Relaxed structures from a DFT study of the reaction C=C + H2O → C(OH)-CH of one molecule with one C=C bond in hydrogenated amorphous carbon (a-C:H) with 36% H (modelled as C96H54)

They can include metastable forms, forms that only their symmetry keeps from distorting, and reference structures, such as a clean host or a free molecule. Many lattices were held, and may come from another functional. Learned potentials proposed many of the starting structures, and made any amorphous part.

A cell of the film with the gas or its products, at a minimum along the reaction's path (96 C, 56 H and 1 O atoms), relaxed in r2SCAN+rVV10:
153
Lattice="10.2548 -0.0977 -0.2893 -0.0942 10.4037 0.2877 -0.2813 0.2827 10.4784" pbc="T T T"
C 7.508 5.276 -0.059
C 7.937 1.68 0.39
C 5.544 1.927 0.387
C 8.155 2.995 0.384
C 4.835 5.065 0.491
H 1.768 6.599 0.496
H 2.402 8.946 0.452
C 6.386 10.105 0.557
H 4.322 9.32 0.669
H 10.124 0.387 0.804
C 3.096 1.183 0.79
H 0.847 4.362 0.875
C 4.538 0.961 1.094
H 4.533 5.926 1.087
H 7.361 7.662 1.334
H 8.116 9.282 1.33
C 5.024 9.922 1.25
C 7.725 5.081 1.425
C 0.504 3.591 1.558
C 4.841 3.972 1.57
C 8.245 0.89 1.654
C 2.493 1.99 1.664
C 8.179 3.672 1.713
H 4.954 7.256 1.71
C 7.406 10.014 1.673
C 9.736 0.466 1.831
C 1.134 2.434 1.806
C 5.718 2.733 1.759
H 9.501 8.754 1.829
H 1.331 8.659 2.037
C 9.637 3.71 2.27
C 3.741 3.888 2.333
C 7.068 7.362 2.344
C 4.739 1.705 2.45
H 2.969 4.656 2.371
C 7.398 5.886 2.452
C 5.535 7.653 2.547
C 7.052 2.919 2.584
C 5.335 9.192 2.605
H 9.778 4.699 2.713
H 3.018 7.588 2.688
C 9.83 9.395 2.652
C 0.376 1.61 2.814
C 3.443 2.486 2.791
H 1.648 10.099 2.915
C 7.672 1.563 2.979
C 1.073 9.165 2.972
C 6.753 9.624 2.963
C 9.972 2.617 3.306
C 7.559 8.407 3.445
H 3.42 9.868 3.421
H 1.058 1.088 3.486
C 6.697 0.473 3.628
C 5.114 0.799 3.617
C 4.463 9.788 3.712
C 7.14 5.256 3.807
C 5.154 6.905 3.797
C 2.829 7.72 3.755
C 9.007 8.79 3.829
H 1.291 4.129 3.851
H 9.519 7.824 3.949
C 8.756 2.043 3.974
C 6.911 3.694 3.955
C 1.717 8.402 4.078
C 5.81 5.822 4.24
C 3.098 2.233 4.261
H 7.142 7.995 4.363
H 9.127 1.177 4.502
C 0.837 3.402 4.531
C 4.051 7.464 4.628
C 8.372 5.452 4.679
C 5.644 3.614 4.784
H 8.843 6.423 4.785
C 4.275 1.445 4.887
C 8.092 3.1 4.861
C 2.012 2.551 5.016
C 5.115 4.84 5.043
C 4.622 8.945 4.99
C 8.964 4.316 5.057
C 9.174 9.441 5.257
C 6.82 10.216 5.254
C 5.334 2.366 5.478
C 1.317 8.537 5.514
C 5.988 9.198 5.572
C 0.161 4.246 5.662
H 0.657 5.222 5.73
H 0.943 7.519 5.737
C 3.599 0.432 5.783
C 3.682 6.62 5.843
C 4.079 5.327 5.916
C 0.147 9.35 6.076
C 8.052 10.175 6.13
H 9.627 1.386 6.175
C 3.841 9.41 6.196
C 6.289 1.934 6.313
C 7.71 2.42 6.286
H 6.608 6.083 6.26
C 2.534 0.671 6.545
C 8.616 1.142 6.488
C 1.944 2.032 6.463
C 2.51 8.699 6.527
H 0.301 3.763 6.631
H 3.718 4.688 6.723
H 0.924 2.042 6.842
H 6.119 1.056 6.915
C 2.869 7.262 6.971
C 6.131 8.738 6.982
H 2.501 2.73 7.116
O 6.996 6.044 7.148
H 1.948 6.684 7.127
H 6.123 7.664 7.119
H 7.388 5.154 7.195
H 8.707 7.603 7.26
C 7.5 9.362 7.397
C 8.076 3.259 7.499
C 4.782 9.32 7.504
C 0.493 9.545 7.481
H 8.696 0.994 7.568
H 9.146 3.425 7.64
C 1.974 9.758 7.554
H 4.954 10.352 7.82
C 8.586 8.438 7.964
H 4.585 6.695 8.129
H 7.285 10.113 8.167
C 3.661 7.239 8.313
H 6.196 3.536 8.388
C 7.272 3.685 8.481
C -0.298 9.148 8.495
C 4 8.681 8.645
H 8.22 7.997 8.899
C 2.687 9.496 8.899
H 6.35 1.476 9.124
H 3.596 4.562 9.139
H 5.602 5.43 9.082
H 2.998 10.469 9.298
H 8.878 4.507 9.546
C 2.926 6.601 9.467
H 4.604 8.69 9.558
C 7.817 4.273 9.752
C 0.29 9.19 9.879
C 3.33 5.229 9.973
H 7.775 6.423 10.026
H 5.631 6.893 10.001
C 1.794 8.812 9.965
H 4.811 2.867 10.113
C 5.748 5.806 10.096
C 2.021 7.333 10.131
C 6.403 1.395 10.212
H 6.296 9.617 10.279
H 0.165 10.206 10.286
H 2.314 1.096 10.379
H 2.493 4.772 10.506
H -0.274 8.526 10.548

A cell of the film with the gas or its products, at a minimum along the reaction's path (96 C, 56 H and 1 O atoms), relaxed in r2SCAN+rVV10:
153
Lattice="10.2548 -0.0977 -0.2893 -0.0942 10.4037 0.2877 -0.2813 0.2827 10.4784" pbc="T T T"
C 7.925 1.671 0.411
C 5.526 1.922 0.385
C 8.162 2.985 0.423
C 4.85 5.06 0.448
H 1.772 6.617 0.501
H 2.408 8.96 0.464
C 6.37 10.098 0.594
H 4.31 9.315 0.695
H 10.087 0.393 0.8
C 3.079 1.185 0.788
H 0.839 4.37 0.855
H 4.609 5.948 1.032
C 4.519 0.965 1.096
H 7.343 7.717 1.326
C 5.005 9.929 1.272
C 7.712 5.095 1.389
H 8.101 9.292 1.368
C 0.49 3.599 1.536
C 4.828 3.978 1.539
C 8.224 0.895 1.673
C 2.477 2 1.652
C 5.702 2.742 1.742
C 8.164 3.686 1.72
H 4.933 7.298 1.703
C 7.388 10.021 1.705
C 9.715 0.476 1.832
C 1.116 2.442 1.788
H 9.475 8.762 1.863
H 1.295 8.646 2.053
C 9.629 3.728 2.254
C 3.728 3.904 2.304
H 2.958 4.673 2.334
C 7.051 7.396 2.329
C 4.723 1.722 2.444
C 7.364 5.915 2.398
C 5.519 7.688 2.544
C 7.033 2.941 2.568
C 5.316 9.217 2.623
H 9.786 4.72 2.686
H 2.992 7.608 2.706
C 9.814 9.419 2.668
C 0.359 1.622 2.8
C 3.427 2.503 2.776
H 1.635 10.11 2.884
C 7.653 1.587 2.982
C 1.054 9.182 2.977
C 6.732 9.645 2.992
C 9.96 2.634 3.287
H 3.405 9.891 3.449
H 1.043 1.104 3.472
C 7.546 8.434 3.468
C 6.679 0.507 3.642
C 5.098 0.825 3.62
C 7.11 5.296 3.747
C 4.451 9.814 3.728
H 1.304 4.117 3.798
C 5.14 6.944 3.788
C 2.816 7.757 3.773
C 6.879 3.74 3.904
C 8.992 8.854 3.862
C 8.735 2.086 3.964
H 9.518 7.904 4.023
C 1.705 8.442 4.094
C 3.081 2.244 4.244
C 5.795 5.861 4.215
H 7.134 7.999 4.378
H 9.098 1.245 4.534
C 0.836 3.414 4.493
C 8.38 5.513 4.563
H 8.878 6.474 4.592
C 4.048 7.502 4.632
C 5.598 3.657 4.711
C 8.061 3.174 4.8
C 4.264 1.472 4.875
C 8.973 4.377 4.947
C 1.998 2.561 4.999
C 5.096 4.881 5.003
C 4.626 8.973 5.002
C 9.171 9.554 5.282
C 6.808 10.272 5.277
C 5.296 2.427 5.434
C 1.308 8.601 5.53
C 0.158 4.284 5.589
C 6.002 9.229 5.58
H 0.674 5.25 5.67
C 3.62 0.468 5.803
C 3.679 6.652 5.84
H 0.913 7.594 5.766
C 4.077 5.36 5.899
C 0.149 9.442 6.091
C 7.655 2.615 6.222
H 7.475 5.429 6.208
C 3.856 9.439 6.211
C 8.035 10.294 6.166
H 9.585 1.543 6.255
C 6.258 2.062 6.284
C 8.555 1.336 6.531
C 1.939 2.062 6.454
C 2.512 8.738 6.538
C 2.555 0.711 6.564
H 0.251 3.8 6.564
H 3.729 4.709 6.701
H 0.919 2.058 6.832
H 6.123 1.195 6.918
O 7.084 4.989 6.983
C 2.862 7.292 6.968
C 6.172 8.734 6.978
H 2.48 2.783 7.094
H 1.938 6.716 7.116
H 6.221 7.637 7.06
H 8.729 7.671 7.216
C 7.843 3.814 7.255
H 8.913 4.06 7.313
C 7.513 9.422 7.409
C 4.807 9.307 7.511
C 0.505 9.613 7.498
H 8.577 1.188 7.613
C 1.991 9.801 7.572
H 5.017 10.334 7.822
C 8.6 8.486 7.951
H 4.566 6.69 8.117
H 7.273 10.138 8.206
C 3.653 7.25 8.309
C -0.285 9.191 8.502
H 6.271 3.376 8.557
C 7.364 3.43 8.591
C 4.013 8.684 8.651
H 7.745 2.429 8.761
H 8.232 8.02 8.873
C 2.706 9.516 8.912
H 5.621 5.275 9.03
H 3.56 4.571 9.122
H 6.286 1.396 9.157
H 3.031 10.479 9.32
C 2.918 6.614 9.462
H 8.925 4.456 9.58
H 4.613 8.68 9.568
C 7.863 4.218 9.779
H 5.643 6.806 9.85
C 0.299 9.207 9.887
C 3.321 5.242 9.959
C 5.765 5.729 10.015
H 7.788 6.38 9.963
C 1.804 8.83 9.973
H 4.802 2.852 10.097
C 2.023 7.351 10.134
C 6.379 1.372 10.24
H 6.282 9.607 10.319
H 0.169 10.215 10.312
H 2.297 1.092 10.379
C 7.245 5.52 10.37
H 2.491 4.795 10.511
H -0.264 8.529 10.544

A cell of the film with the gas or its products, at a minimum along the reaction's path (96 C, 56 H and 1 O atoms), relaxed in r2SCAN+rVV10:
153
Lattice="10.2548 -0.0977 -0.2893 -0.0942 10.4037 0.2877 -0.2813 0.2827 10.4784" pbc="T T T"
C 7.521 5.336 -0.061
C 8.16 3.048 0.349
C 7.951 1.731 0.363
C 5.583 1.979 0.396
H 2.391 8.964 0.41
C 4.85 5.101 0.48
H 1.797 6.618 0.5
C 6.4 10.152 0.524
H 4.333 9.367 0.631
H 10.13 0.434 0.768
C 3.112 1.222 0.769
H 0.857 4.404 0.855
C 4.557 1.006 1.07
H 4.532 5.955 1.077
C 5.037 9.964 1.216
H 7.378 7.689 1.305
H 8.125 9.325 1.301
C 7.736 5.122 1.418
C 0.515 3.631 1.537
C 8.256 0.934 1.63
C 2.506 2.034 1.639
C 4.868 4.009 1.563
C 7.416 10.059 1.644
C 8.188 3.711 1.689
H 4.974 7.288 1.67
C 9.746 0.506 1.798
C 1.145 2.474 1.784
C 5.744 2.766 1.762
H 9.516 8.793 1.788
H 1.353 8.722 1.994
C 9.643 3.747 2.246
C 3.762 3.925 2.319
H 2.989 4.692 2.35
C 7.083 7.397 2.318
C 4.753 1.74 2.433
C 7.42 5.925 2.447
C 5.548 7.681 2.514
C 7.07 2.956 2.576
H 3.026 7.609 2.644
C 5.346 9.222 2.569
C 9.842 9.433 2.614
H 9.783 4.734 2.694
C 0.383 1.646 2.786
C 3.459 2.524 2.768
C 1.085 9.207 2.937
C 6.762 9.66 2.931
H 1.658 10.143 2.907
C 7.686 1.596 2.968
C 9.978 2.654 3.281
C 7.57 8.443 3.407
H 3.427 9.893 3.376
H 1.061 1.121 3.459
C 6.702 0.499 3.608
C 5.118 0.82 3.592
C 2.832 7.737 3.71
C 4.467 9.81 3.674
H 1.295 4.175 3.831
C 7.16 5.299 3.805
C 5.164 6.926 3.764
C 9.017 8.825 3.787
C 6.931 3.734 3.941
H 9.527 7.857 3.906
C 8.77 2.078 3.965
C 1.723 8.424 4.032
C 3.102 2.251 4.226
C 5.83 5.86 4.227
H 7.16 8.025 4.325
H 9.15 1.222 4.507
C 0.841 3.436 4.496
C 4.05 7.479 4.588
C 8.375 5.494 4.701
C 8.101 3.136 4.849
C 5.658 3.651 4.759
H 8.85 6.464 4.806
C 4.283 1.464 4.854
C 4.619 8.957 4.946
C 2 2.555 4.959
C 5.147 4.878 5.038
C 8.973 4.352 5.06
C 9.181 9.473 5.217
C 6.815 10.221 5.229
C 5.339 2.395 5.437
C 1.323 8.553 5.469
C 5.991 9.189 5.518
C 0.171 4.257 5.655
H 0.946 7.536 5.687
C 3.62 0.448 5.766
H 0.682 5.222 5.751
C 3.685 6.636 5.81
C 4.105 5.352 5.907
C 0.153 9.366 6.033
C 8.043 10.179 6.106
H 9.586 1.383 6.245
C 3.855 9.415 6.165
C 6.283 1.973 6.283
C 7.697 2.466 6.271
C 1.834 1.978 6.359
C 2.528 0.675 6.504
C 8.561 1.155 6.5
C 2.514 8.707 6.489
H 0.779 1.85 6.575
H 0.301 3.742 6.609
H 3.756 4.709 6.717
H 6.116 1.094 6.89
C 2.861 7.269 6.934
H 6.173 7.551 6.948
C 6.157 8.652 6.902
H 2.177 2.724 7.09
H 1.936 6.695 7.08
H 8.753 7.558 7.143
C 7.512 9.297 7.338
C 0.496 9.538 7.441
C 8.053 3.345 7.464
C 4.809 9.259 7.455
C 1.977 9.76 7.517
H 8.575 1.006 7.584
H 3.966 1.859 7.593
H 9.125 3.482 7.617
H 5.059 10.275 7.772
C 8.605 8.368 7.878
H 4.56 6.673 8.092
H 7.276 10.01 8.137
O 4.037 2.512 8.31
H 6.173 3.659 8.341
C 3.646 7.229 8.281
C 7.249 3.814 8.425
C -0.291 9.102 8.44
C 4.007 8.664 8.607
H 8.242 7.896 8.799
C 2.693 9.491 8.858
H 3.355 2.266 8.954
H 6.334 1.559 9.11
H 3.63 4.582 9.128
H 5.616 5.496 9.077
H 3.012 10.455 9.269
C 2.925 6.6 9.447
H 8.878 4.573 9.514
H 4.605 8.678 9.523
C 7.816 4.344 9.72
C 0.28 9.155 9.83
C 1.793 8.81 9.928
C 3.352 5.24 9.958
H 7.793 6.49 10.048
H 5.634 6.957 10.017
H 4.899 2.946 10.135
C 5.762 5.871 10.093
C 2.032 7.339 10.118
C 6.418 1.445 10.192
H 6.312 9.664 10.245
H 0.122 10.167 10.237
H 2.306 1.085 10.391
H 2.521 4.775 10.495
H -0.269 8.474 10.495

A cell of the film with the gas or its products, at a minimum along the reaction's path (96 C, 56 H and 1 O atoms), relaxed in r2SCAN+rVV10:
153
Lattice="10.2548 -0.0977 -0.2893 -0.0942 10.4037 0.2877 -0.2813 0.2827 10.4784" pbc="T T T"
C 7.512 5.329 -0.055
H 2.775 4.538 0.079
C 7.939 1.725 0.366
C 5.561 1.967 0.392
C 8.155 3.042 0.354
H 2.381 8.995 0.419
C 4.839 5.1 0.499
H 1.794 6.646 0.528
C 6.389 10.143 0.53
H 4.324 9.354 0.643
H 10.123 0.427 0.773
C 3.106 1.22 0.769
H 0.849 4.395 0.859
C 4.547 0.995 1.078
H 4.545 5.956 1.103
C 5.028 9.953 1.225
H 7.367 7.683 1.312
H 8.117 9.319 1.305
C 7.728 5.114 1.424
C 0.508 3.623 1.542
C 8.247 0.927 1.633
C 2.5 2.023 1.645
C 4.855 4.002 1.573
C 7.408 10.052 1.649
C 8.181 3.704 1.695
H 4.964 7.283 1.683
C 9.738 0.499 1.802
C 1.139 2.466 1.788
C 5.731 2.759 1.761
H 9.506 8.787 1.794
H 1.339 8.697 2.001
C 9.637 3.739 2.252
C 3.753 3.915 2.333
C 7.074 7.39 2.325
C 4.745 1.73 2.438
H 2.981 4.682 2.37
C 7.412 5.918 2.453
C 5.541 7.675 2.525
C 7.061 2.949 2.578
C 5.339 9.215 2.579
C 9.834 9.426 2.618
H 9.777 4.727 2.7
H 3.022 7.6 2.654
C 0.377 1.639 2.79
C 3.45 2.511 2.776
C 1.078 9.195 2.94
C 6.755 9.653 2.937
H 1.653 10.13 2.893
C 7.679 1.59 2.971
C 9.973 2.646 3.286
C 7.564 8.436 3.414
H 3.421 9.889 3.386
H 1.055 1.112 3.462
C 6.697 0.492 3.614
C 5.113 0.813 3.599
C 2.826 7.731 3.719
C 4.461 9.804 3.683
H 1.292 4.164 3.836
C 7.152 5.293 3.811
C 5.158 6.922 3.775
C 9.011 8.817 3.792
C 6.923 3.727 3.944
H 9.521 7.849 3.911
C 8.764 2.071 3.968
C 1.718 8.42 4.04
C 3.096 2.242 4.236
C 5.823 5.854 4.237
H 7.153 8.019 4.331
H 9.142 1.215 4.51
C 0.836 3.427 4.502
C 4.045 7.475 4.599
C 8.368 5.488 4.706
C 5.65 3.646 4.762
H 8.841 6.458 4.814
C 4.275 1.455 4.862
C 8.096 3.13 4.851
C 1.996 2.547 4.97
C 5.137 4.872 5.046
C 4.613 8.952 4.955
C 8.968 4.346 5.063
C 9.177 9.464 5.223
C 6.811 10.213 5.234
C 5.337 2.385 5.434
C 1.318 8.547 5.476
C 5.985 9.183 5.527
C 0.166 4.25 5.659
H 0.943 7.529 5.693
C 3.613 0.443 5.777
H 0.676 5.216 5.753
C 3.679 6.634 5.821
C 4.093 5.349 5.912
C 0.148 9.357 6.041
C 8.039 10.169 6.112
C 3.849 9.41 6.174
H 9.585 1.374 6.253
C 6.288 1.96 6.279
C 7.699 2.459 6.273
C 1.824 1.968 6.369
C 2.523 0.67 6.514
C 8.559 1.146 6.505
C 2.508 8.702 6.499
H 0.767 1.83 6.569
H 0.297 3.736 6.612
H 3.721 4.712 6.717
H 6.121 1.071 6.871
C 2.854 7.265 6.946
C 6.152 8.646 6.91
H 6.166 7.545 6.957
H 2.154 2.712 7.109
H 1.93 6.689 7.09
H 8.751 7.553 7.155
H 4.657 2.699 7.348
C 7.507 9.29 7.346
C 0.491 9.533 7.448
C 8.06 3.335 7.469
C 4.804 9.254 7.463
C 1.971 9.758 7.523
H 8.57 0.998 7.588
H 9.134 3.462 7.619
H 5.052 10.273 7.777
C 8.601 8.364 7.888
O 4.095 2.778 8.147
H 4.546 6.666 8.113
H 7.272 10.005 8.144
H 3.688 1.903 8.22
C 3.635 7.228 8.297
H 6.191 3.677 8.366
C 7.267 3.816 8.432
C -0.297 9.102 8.449
C 4 8.663 8.616
H 8.239 7.894 8.81
C 2.688 9.495 8.865
H 6.332 1.543 9.109
H 5.594 5.455 9.091
H 3.567 4.567 9.183
H 3.009 10.463 9.272
H 8.888 4.575 9.536
C 2.912 6.613 9.472
H 4.598 8.679 9.533
C 7.824 4.343 9.729
C 0.273 9.172 9.838
C 1.787 8.83 9.941
C 3.324 5.256 9.997
H 5.619 6.934 10.001
H 4.844 2.911 10.124
C 5.748 5.849 10.098
H 7.776 6.489 10.057
C 2.026 7.362 10.141
C 6.405 1.437 10.195
H 0.114 10.189 10.233
H 6.303 9.654 10.252
H 2.32 1.131 10.36
H -0.275 8.498 10.51

A cell of the film after the reaction (96 C, 56 H and 1 O atoms), relaxed in r2SCAN+rVV10:
153
Lattice="10.2548 -0.0977 -0.2893 -0.0942 10.4037 0.2877 -0.2813 0.2827 10.4784" pbc="T T T"
H 2.627 0.833 -0.049
C 7.539 5.382 -0.049
C 7.947 1.775 0.376
C 5.569 2.007 0.395
C 8.166 3.091 0.358
C 4.863 5.111 0.459
H 1.776 6.439 0.468
H 2.407 8.754 0.473
C 6.401 10.187 0.554
H 4.334 9.408 0.677
H 10.123 0.467 0.767
C 3.13 1.254 0.817
H 0.889 4.448 0.864
H 4.48 5.972 1.01
C 4.571 1.043 1.111
H 7.392 7.754 1.327
H 8.131 9.375 1.331
C 5.043 10.005 1.257
C 7.754 5.173 1.43
C 0.536 3.671 1.535
C 8.26 0.982 1.647
C 4.897 4.059 1.574
C 2.536 2.086 1.673
C 8.205 3.758 1.697
H 4.986 7.331 1.705
C 7.42 10.107 1.673
C 9.75 0.551 1.8
C 1.169 2.517 1.789
C 5.761 2.814 1.765
H 9.513 8.837 1.822
H 1.331 8.715 2.022
C 9.663 3.788 2.243
C 3.8 3.987 2.342
C 7.101 7.455 2.339
H 3.031 4.758 2.372
C 4.782 1.793 2.463
C 7.442 5.982 2.457
C 5.564 7.739 2.542
C 7.093 3.009 2.586
C 5.356 9.276 2.611
C 9.849 9.486 2.635
H 9.811 4.774 2.693
H 3.037 7.672 2.672
C 0.394 1.686 2.777
C 3.496 2.59 2.8
H 1.673 10.179 2.844
C 1.092 9.252 2.944
C 7.703 1.647 2.991
C 6.775 9.712 2.968
C 9.997 2.692 3.276
H 1.075 1.151 3.437
C 7.588 8.495 3.438
H 3.441 9.974 3.428
C 6.722 0.55 3.647
C 5.145 0.879 3.635
C 2.85 7.815 3.737
C 4.48 9.879 3.726
H 1.362 4.163 3.801
C 7.191 5.365 3.817
C 5.187 7 3.795
C 9.037 8.881 3.82
C 6.964 3.802 3.95
H 9.552 7.916 3.928
C 8.795 2.128 3.978
C 1.743 8.507 4.059
C 5.858 5.932 4.248
C 3.139 2.277 4.25
H 7.179 8.072 4.353
H 9.164 1.277 4.536
C 0.874 3.45 4.469
C 4.067 7.556 4.616
C 8.42 5.555 4.7
C 5.695 3.727 4.761
H 8.899 6.523 4.802
C 4.311 1.538 4.899
C 1.99 2.517 4.929
C 8.142 3.199 4.855
C 5.17 4.946 5.041
C 4.624 9.037 5.006
C 9.024 4.411 5.051
C 9.196 9.506 5.265
C 6.835 10.263 5.272
C 5.377 2.483 5.436
C 1.351 8.634 5.501
H 0.847 0.952 5.58
C 0.233 4.322 5.614
H 0.742 5.292 5.644
C 6.004 9.238 5.561
H 0.995 7.607 5.702
C 3.682 6.689 5.803
C 4.101 5.403 5.883
C 3.874 0.613 6.068
C 1.557 1.636 6.062
C 0.163 9.389 6.096
C 8.061 10.209 6.147
C 6.321 2.071 6.292
C 7.737 2.539 6.274
C 3.893 9.495 6.259
H 9.611 1.414 6.371
C 8.567 1.201 6.545
C 2.539 8.796 6.532
H 0.402 3.86 6.592
H 3.719 4.74 6.662
C 2.575 0.853 6.841
H 4.568 0.912 6.829
H 0.962 2.193 6.791
H 6.179 1.193 6.91
C 2.857 7.31 6.926
H 6.257 7.527 6.889
C 6.196 8.628 6.913
H 1.907 6.771 7.04
H 8.776 7.56 7.161
C 7.537 9.297 7.365
C 8.098 3.416 7.466
C 4.846 9.17 7.538
C 0.518 9.538 7.514
H 8.496 1.06 7.628
H 9.171 3.561 7.617
C 2.004 9.759 7.624
C 8.623 8.361 7.905
O 2.962 1.68 7.967
H 4.525 6.576 8.041
H 5.152 10.13 7.956
H 7.284 9.997 8.17
H 6.215 3.716 8.335
C 3.628 7.146 8.267
H 2.161 2.038 8.381
C 7.292 3.872 8.43
C -0.277 9.079 8.498
C 4.019 8.545 8.657
H 8.24 7.878 8.811
C 2.712 9.379 8.94
H 6.352 1.57 9.116
H 3.732 4.494 9.093
H 5.655 5.577 9.07
C 2.899 6.473 9.398
H 3.04 10.312 9.399
H 8.906 4.618 9.545
H 4.602 8.525 9.585
C 7.839 4.392 9.735
C 3.396 5.142 9.914
C 0.295 9.066 9.889
C 1.794 8.664 9.967
H 4.83 2.941 10.123
C 5.783 5.917 10.1
H 7.81 6.537 10.061
H 5.657 7.004 10.057
C 1.998 7.182 10.09
C 6.417 1.477 10.203
H 6.31 9.691 10.283
H 0.175 10.067 10.333
H 2.594 4.621 10.443
H -0.278 8.381 10.531

A cell of the film after the gas was taken out (96 C and 54 H atoms), relaxed in r2SCAN+rVV10:
150
Lattice="10.2548 -0.0977 -0.2893 -0.0942 10.4037 0.2877 -0.2813 0.2827 10.4784" pbc="T T T"
C 7.511 5.336 -0.059
C 8.149 3.046 0.346
C 7.936 1.729 0.357
C 5.546 1.963 0.365
H 2.398 8.94 0.412
C 4.833 5.093 0.473
H 1.788 6.596 0.477
C 6.39 10.146 0.522
H 4.328 9.355 0.631
H 10.13 0.435 0.769
C 3.099 1.216 0.766
H 0.851 4.4 0.861
C 4.542 0.993 1.069
H 4.496 5.945 1.062
C 5.029 9.955 1.216
H 7.378 7.687 1.306
H 8.12 9.323 1.296
C 7.731 5.12 1.418
C 0.51 3.627 1.544
C 8.249 0.932 1.623
C 2.498 2.022 1.642
C 4.848 4.003 1.556
C 7.41 10.056 1.639
C 5.724 2.763 1.739
C 8.182 3.708 1.688
H 4.975 7.283 1.666
C 9.74 0.505 1.797
C 1.139 2.47 1.789
H 9.509 8.793 1.787
H 1.342 8.709 1.992
C 9.639 3.742 2.253
C 3.749 3.917 2.32
C 7.081 7.395 2.319
C 4.744 1.733 2.427
H 2.978 4.686 2.361
C 7.416 5.923 2.446
C 5.546 7.679 2.511
C 7.058 2.953 2.564
H 3.022 7.609 2.642
C 5.342 9.219 2.569
C 9.837 9.432 2.612
H 9.776 4.73 2.701
C 0.378 1.643 2.791
C 3.448 2.513 2.771
C 1.08 9.204 2.932
C 6.758 9.658 2.929
H 1.654 10.139 2.888
C 7.677 1.596 2.959
C 9.974 2.648 3.289
C 7.568 8.443 3.408
H 3.425 9.894 3.382
H 1.057 1.116 3.463
C 6.699 0.5 3.604
C 5.118 0.822 3.592
C 2.83 7.74 3.708
C 4.466 9.811 3.676
H 1.292 4.159 3.849
C 7.152 5.295 3.801
C 5.16 6.924 3.76
C 9.016 8.825 3.788
C 6.92 3.729 3.935
H 9.525 7.857 3.908
C 8.759 2.074 3.96
C 1.722 8.429 4.031
C 3.1 2.249 4.239
C 5.823 5.856 4.222
H 7.155 8.025 4.325
H 9.132 1.214 4.498
C 0.836 3.425 4.519
C 4.05 7.481 4.584
C 8.364 5.49 4.702
C 8.091 3.132 4.844
C 5.652 3.648 4.761
H 8.836 6.461 4.811
C 4.283 1.463 4.862
C 4.622 8.957 4.945
C 2.013 2.563 4.995
C 5.141 4.876 5.034
C 8.963 4.348 5.059
C 9.185 9.477 5.216
C 6.818 10.226 5.227
C 5.332 2.397 5.45
C 1.325 8.562 5.468
C 5.996 9.193 5.518
C 0.159 4.258 5.662
H 0.666 5.227 5.748
H 0.944 7.546 5.686
C 3.627 0.446 5.771
C 3.681 6.639 5.803
C 4.099 5.355 5.898
C 0.158 9.377 6.033
C 8.05 10.185 6.103
H 9.608 1.398 6.224
C 3.858 9.414 6.163
C 6.278 1.973 6.296
C 7.696 2.465 6.27
C 1.944 2.034 6.438
C 2.555 0.681 6.526
C 8.582 1.164 6.492
C 2.516 8.712 6.488
H 0.291 3.757 6.623
H 3.736 4.717 6.706
H 0.92 2.021 6.802
H 6.109 1.091 6.896
C 2.859 7.272 6.927
H 6.187 7.557 6.948
C 6.164 8.658 6.902
H 2.476 2.74 7.101
H 1.933 6.699 7.073
H 8.758 7.57 7.138
C 7.518 9.307 7.337
C 0.503 9.55 7.441
C 8.049 3.345 7.463
C 4.812 9.256 7.454
C 1.986 9.767 7.521
H 8.608 1.011 7.575
H 9.121 3.478 7.625
H 5.049 10.276 7.77
C 8.612 8.378 7.876
H 4.561 6.669 8.077
H 7.283 10.022 8.135
H 6.168 3.681 8.326
C 3.647 7.224 8.271
C 7.246 3.822 8.42
C -0.284 9.11 8.439
C 4.01 8.657 8.604
H 8.249 7.904 8.796
C 2.7 9.486 8.862
H 6.349 1.533 9.093
H 3.635 4.562 9.107
H 5.61 5.522 9.076
H 3.017 10.452 9.271
C 2.921 6.585 9.428
H 8.868 4.573 9.518
H 4.609 8.664 9.521
C 7.804 4.346 9.721
C 0.288 9.154 9.83
C 3.346 5.222 9.938
C 1.799 8.798 9.925
H 7.781 6.491 10.047
H 5.625 6.963 10.041
H 4.813 2.906 10.096
C 5.752 5.876 10.1
C 2.029 7.322 10.102
C 6.404 1.439 10.18
H 6.303 9.658 10.243
H 0.14 10.165 10.242
H 2.317 1.127 10.355
H 2.514 4.746 10.462
H -0.266 8.474 10.491
